Relaxed structures from a DFT study of gaseous MoCl(NCMe); name: (acetonitrile)chloromolybdenum

They can include metastable forms and fragments. An ion may have rearranged or come apart. Learned potentials proposed many of the starting structures.

The neutral form of MoCl(NCMe) (2 C, 1 Cl, 3 H, 1 Mo and 1 N atoms, sextet), relaxed in ωB97X-D3(BJ):
8
pbc="F F F"
Mo -0.968 -0.741 2.625
Cl -1.737 -1.351 4.752
C 0.617 0.474 -1.677
C 0.126 0.104 -0.357
N -0.26 -0.19 0.686
H 0.725 -0.42 -2.292
H 1.586 0.967 -1.583
H -0.089 1.157 -2.153

The cation of MoCl(NCMe) (2 C, 1 Cl, 3 H, 1 Mo and 1 N atoms, charge +1, quintet), relaxed in ωB97X-D3(BJ):
8
pbc="F F F"
Mo -2.102 -1.589 1.561
Cl -1.051 -2.041 3.465
C 0.851 0.864 -1.107
C -0.103 0.107 -0.321
N -0.856 -0.492 0.303
H 1.663 0.203 -1.417
H 1.249 1.678 -0.497
H 0.349 1.272 -1.987

The anion of MoCl(NCMe) (2 C, 1 Cl, 3 H, 1 Mo and 1 N atoms, charge -1, quintet), relaxed in ωB97X-D3(BJ):
8
pbc="F F F"
Mo 0.108 -2.585 -0.045
Cl 0.105 -4.924 -0.76
C -0.074 1.689 0.008
C 0.114 0.477 0.906
N 0.105 -0.675 0.499
H -0.94 2.267 0.346
H -0.216 1.404 -1.045
H 0.797 2.347 0.09
